Relaxed point defects in Sc2Ir3Al9 (C2/c)

Each is one defect in a periodic cell, named by the atoms that it adds and removes. Nearby atoms may have rearranged, and its site needn't be the most stable one. Unless it was free, the lattice is the bulk crystal's, which may come from another functional.

One Sc vacancy (Al54Ir18Sc11), relaxed in r2SCAN:
83
Lattice="4.2694 0 -9.2794 -4.3579 0 -18.566 -10.7178 11.1414 9.2759" pbc="T T T"
Al -3.301 3.079 -23.777
Ir -1.118 1.807 -23.17
Al -1.942 2.331 -20.897
Al -7.578 8.06 -19.255
Al -3.285 0.627 -19.15
Al 1.012 0.611 -19.068
Al -5.424 4.344 -19.119
Ir -1.104 1.868 -18.601
Ir -7.58 5.571 -18.566
Ir -9.704 9.333 -18.611
Al -3.259 3.052 -17.964
Al -5.39 2.583 -16.256
Al -4.048 5.054 -16.265
Sc -7.569 8.005 -16.253
Al -10.394 8.908 -16.262
Al -0.509 1.441 -16.218
Al -6.782 5.075 -16.232
Al -3.239 3.029 -14.66
Al -11.826 10.573 -14.666
Al -9.712 6.8 -14.626
Al -5.408 6.806 -14.634
Ir -1.126 1.937 -13.869
Ir -7.6 5.633 -13.938
Ir -9.722 9.244 -13.877
Al -3.254 0.607 -13.367
Al 1.029 0.618 -13.376
Al -5.401 4.34 -13.395
Al -7.561 8.034 -13.217
Al -1.13 0.967 -11.582
Sc -3.302 3.06 -11.626
Al -7.559 4.711 -11.61
Sc -9.745 6.815 -11.618
Sc -5.379 6.81 -11.605
Al -8.941 9.765 -11.569
Sc -11.829 10.552 -11.605
Al 1.032 0.612 -9.958
Al -5.4 4.344 -9.967
Al -1.108 4.317 -9.983
Al -7.554 8.038 -9.981
Ir -1.069 1.919 -9.264
Ir -3.289 5.51 -9.282
Ir -7.507 5.637 -9.283
Ir -9.745 9.213 -9.269
Al -3.256 3.11 -8.572
Al -9.692 6.805 -8.584
Al -5.397 6.816 -8.593
Al -11.918 10.531 -8.556
Sc 0.986 0.603 -6.959
Al -1.906 1.388 -6.976
Sc -1.067 4.332 -6.967
Sc -5.41 4.386 -6.959
Al -3.229 6.469 -6.966
Sc -7.514 8.05 -6.964
Al -9.743 10.182 -6.959
Al -3.243 3.106 -5.353
Al -7.553 10.517 -5.329
Al -5.39 6.809 -5.211
Al -11.879 10.506 -5.241
Ir -1.093 1.86 -4.651
Ir -7.531 5.566 -4.652
Ir -3.202 5.509 -4.647
Ir -9.654 9.212 -4.645
Al 1.059 0.606 -3.954
Al -1.089 4.341 -3.965
Al -7.54 8.055 -3.963
Al -5.392 4.335 -3.941
Al -0.293 2.326 -2.32
Sc -3.202 3.086 -2.324
Al -6.763 6.033 -2.306
Al -4.004 6.037 -2.34
Al -5.38 8.414 -2.346
Al -10.449 9.747 -2.341
Sc -7.541 10.532 -2.294
Al -7.532 8.069 -0.554
Ir -1.145 1.812 -0.055
Ir -9.671 9.288 0.003
Al -5.368 6.8 0.555
Al -11.826 10.504 0.573
Al -3.227 3.089 0.69
Al -7.484 10.582 0.74
Al -8.841 8.844 2.332
Ir -9.698 9.355 4.62
Al -7.518 8.068 5.175

One Ir vacancy (Al54Ir17Sc12), relaxed in r2SCAN:
83
Lattice="4.2694 0 -9.2794 -4.3579 0 -18.566 -10.7178 11.1414 9.2759" pbc="T T T"
Al -3.298 3.082 -23.732
Ir -1.11 1.796 -23.205
Al -1.792 2.25 -20.817
Al -3.289 0.581 -19.307
Al -7.584 8.04 -19.246
Al 0.969 0.657 -19.137
Al -5.427 4.338 -19.109
Ir -7.574 5.568 -18.564
Ir -9.693 9.351 -18.567
Al -3.236 3.056 -17.991
Al -0.476 1.464 -16.311
Al -4.062 5.111 -16.259
Al -10.5 8.809 -16.267
Sc -3.311 0.574 -16.219
Al -5.442 2.731 -16.241
Al -6.799 5.1 -16.225
Sc -7.6 8.015 -16.236
Al -3.26 3.081 -14.625
Al -9.707 6.802 -14.601
Al -5.412 6.82 -14.629
Al -11.881 10.531 -14.63
Ir -1.158 1.918 -13.923
Ir -7.593 5.629 -13.912
Ir -3.267 5.562 -13.921
Ir -9.718 9.293 -13.932
Al 1.031 0.632 -13.397
Al -5.403 4.331 -13.369
Al -3.277 0.633 -13.224
Al -7.573 8.035 -13.224
Al -1.095 0.982 -11.607
Sc -3.226 3.14 -11.63
Al -7.548 4.68 -11.594
Sc -9.743 6.813 -11.602
Sc -5.385 6.84 -11.616
Al -8.923 9.744 -11.594
Sc -11.832 10.441 -11.641
Al 1.049 0.635 -9.951
Al -5.377 4.339 -9.997
Al -1.092 4.332 -9.98
Al -7.562 8.026 -9.976
Ir -1.095 1.93 -9.288
Ir -3.292 5.504 -9.286
Ir -7.492 5.61 -9.276
Ir -9.763 9.246 -9.297
Al -9.693 6.829 -8.597
Al -5.402 6.815 -8.607
Al -11.878 10.517 -8.576
Al -3.248 3.133 -8.542
Sc 1.024 0.618 -6.957
Al -1.889 1.389 -6.986
Al -3.239 6.451 -6.964
Sc -7.512 8.042 -6.971
Al -9.707 10.175 -6.979
Sc -1.039 4.339 -6.944
Sc -5.423 4.414 -6.932
Al -3.252 3.099 -5.348
Al -7.537 10.515 -5.343
Al -5.397 6.809 -5.184
Al -11.851 10.524 -5.204
Ir -3.197 5.501 -4.651
Ir -9.662 9.226 -4.661
Ir -1.089 1.857 -4.641
Al -7.548 8.053 -3.972
Al 1.073 0.614 -3.935
Al -5.374 4.324 -3.943
Al -1.09 4.34 -3.943
Al -0.29 2.325 -2.297
Sc -3.203 3.096 -2.326
Al -6.755 6.046 -2.306
Al -3.993 6.035 -2.343
Al -5.388 8.404 -2.322
Al -10.455 9.756 -2.348
Sc -7.588 10.516 -2.343
Al -7.53 8.059 -0.553
Ir -1.084 1.784 0.005
Ir -9.681 9.287 -0.009
Al -5.367 6.796 0.546
Al -11.828 10.518 0.536
Al -3.228 3.079 0.668
Al -7.535 10.523 0.694
Al -8.903 8.82 2.336
Ir -9.7 9.354 4.644
Al -7.5 8.046 5.177

One Al vacancy (Al53Ir18Sc12), relaxed in r2SCAN:
83
Lattice="4.2694 0 -9.2794 -4.3579 0 -18.566 -10.7178 11.1414 9.2759" pbc="T T T"
Al -3.262 3.071 -23.772
Ir -1.093 1.793 -23.247
Al -3.229 0.656 -19.337
Al -5.436 4.341 -19.177
Al -7.595 8.069 -19.236
Al 1.011 0.627 -19.08
Ir -9.701 9.36 -18.568
Ir -1.127 1.859 -18.518
Al -3.26 3.073 -18.001
Sc -3.25 0.608 -16.263
Al -4.063 5.09 -16.252
Al -10.491 8.816 -16.267
Al -0.363 1.395 -16.225
Al -5.415 2.725 -16.243
Al -6.787 5.094 -16.246
Sc -7.597 8.04 -16.235
Al -3.26 3.087 -14.596
Al -9.715 6.792 -14.619
Al -5.417 6.798 -14.615
Al -11.861 10.54 -14.628
Ir -1.136 1.919 -13.913
Ir -7.607 5.613 -13.948
Ir -3.276 5.572 -13.925
Ir -9.702 9.265 -13.924
Al 1.055 0.632 -13.358
Al -3.266 0.618 -13.261
Al -5.419 4.287 -13.266
Al -7.555 8.018 -13.216
Al -1.117 0.975 -11.599
Sc -3.368 2.991 -11.594
Al -7.564 5.036 -11.606
Sc -5.299 6.84 -11.594
Sc -9.823 6.868 -11.617
Al -8.924 9.76 -11.587
Sc -11.786 10.597 -11.604
Al 1.064 0.626 -9.978
Al -5.423 4.276 -10.044
Al -1.132 4.325 -9.97
Al -7.547 8.022 -9.995
Ir -1.054 1.922 -9.285
Ir -3.305 5.508 -9.287
Ir -7.516 5.619 -9.267
Ir -9.73 9.208 -9.292
Al -3.255 3.113 -8.583
Al -9.705 6.811 -8.591
Al -5.405 6.793 -8.601
Al -11.856 10.517 -8.607
Sc 1.022 0.61 -6.953
Al -1.873 1.38 -6.992
Sc -5.425 4.345 -6.981
Al -3.244 6.428 -6.962
Sc -7.517 8.045 -6.975
Al -9.689 10.153 -6.968
Sc -1.048 4.324 -6.949
Al -3.235 3.11 -5.348
Al -7.522 10.522 -5.326
Al -5.396 6.795 -5.204
Al -11.833 10.509 -5.194
Ir -1.064 1.87 -4.663
Ir -3.2 5.504 -4.632
Ir -9.642 9.216 -4.644
Al -5.414 4.323 -3.954
Al -7.524 8.049 -3.976
Al 1.127 0.656 -3.87
Al -1.085 4.335 -3.92
Al -0.588 2.156 -2.314
Sc -3.295 3.147 -2.326
Al -6.758 6.028 -2.307
Al -4.036 6.053 -2.342
Al -5.366 8.423 -2.326
Al -10.448 9.751 -2.345
Sc -7.534 10.439 -2.319
Al -7.515 8.052 -0.541
Ir -1.095 1.799 0.006
Ir -3.225 5.568 -0.012
Ir -9.664 9.28 -0.009
Al -11.806 10.507 0.544
Al -5.365 6.793 0.562
Al -3.216 3.089 0.677
Al -7.512 10.54 0.693
Al -8.887 8.815 2.334
Ir -9.69 9.361 4.631
Al -7.514 8.071 5.166
